Relaxed point defects in LuTaN2 (P63/mmc)

Each is one defect in a periodic cell, named by the atoms that it adds and removes. Nearby atoms may have rearranged, and its site needn't be the most stable one. Unless it was free, the lattice is the bulk crystal's, which may come from another functional.

One N vacancy (Lu18N35Ta18, net moment 1 μB), relaxed in r2SCAN:
71
Lattice="-9.3928 0 0 4.6964 -8.1344 0 0 0 10.8803" pbc="T T T"
Lu -1.572 -8.131 0.005
Lu 1.572 -8.131 0.005
Lu 0 -5.426 0.009
Lu -7.825 -2.71 0.009
Lu -4.696 -2.719 0.005
Lu -1.568 -2.71 0.009
N -1.55 -6.332 1.406
N 1.55 -6.332 1.406
N -6.265 -3.6 1.406
N -3.127 -3.6 1.406
N 0 -3.615 1.408
N -7.816 -0.915 1.406
N -4.696 -0.904 1.404
N -1.577 -0.915 1.406
Ta -3.101 -7.248 2.714
Ta 0 -7.231 2.721
Ta 3.101 -7.248 2.714
Ta -4.696 -4.484 2.714
Ta -1.578 -4.526 2.714
Ta 1.578 -4.526 2.714
Ta -6.261 -1.807 2.721
Ta -3.132 -1.807 2.721
Ta 0 -1.793 2.714
N -4.696 -6.327 3.983
N -1.561 -6.322 4.039
N 1.561 -6.322 4.039
N -6.268 -3.613 4.039
N -3.125 -3.613 4.039
N 0 -3.615 4.03
N -7.829 -0.91 4.039
N -4.696 -0.904 4.041
N -1.564 -0.91 4.039
Lu -4.696 -8.126 5.417
Lu -6.255 -5.427 5.417
Lu -3.138 -5.427 5.417
Lu 0 -5.421 5.444
Lu -4.696 -2.712 5.438
Lu -1.564 -2.713 5.444
Lu 1.564 -2.713 5.444
Lu -6.263 0 5.438
Lu -3.13 0 5.438
N -3.135 -7.228 6.844
N 0 -7.232 6.847
N 3.135 -7.228 6.844
N -4.696 -4.524 6.844
N -1.569 -4.521 6.848
N 1.569 -4.521 6.848
N -6.26 -1.807 6.847
N -3.132 -1.807 6.847
N 0 -1.803 6.848
Ta -4.696 -6.327 8.164
Ta -1.567 -6.326 8.162
Ta 1.567 -6.326 8.162
Ta -6.261 -3.617 8.162
Ta -3.132 -3.617 8.162
Ta 0 -3.615 8.168
Ta -7.829 -0.902 8.162
Ta -4.696 -0.904 8.162
Ta -1.564 -0.902 8.162
N -3.13 -7.231 9.473
N 0 -7.233 9.476
N 3.13 -7.231 9.473
N -4.696 -4.518 9.473
N -1.575 -4.525 9.483
N 1.575 -4.525 9.483
N -6.26 -1.807 9.476
N -3.133 -1.807 9.476
N 0 -1.796 9.483
Lu -3.113 -5.413 10.869
Lu 3.113 -5.413 10.869
Lu 0 -0.02 10.869
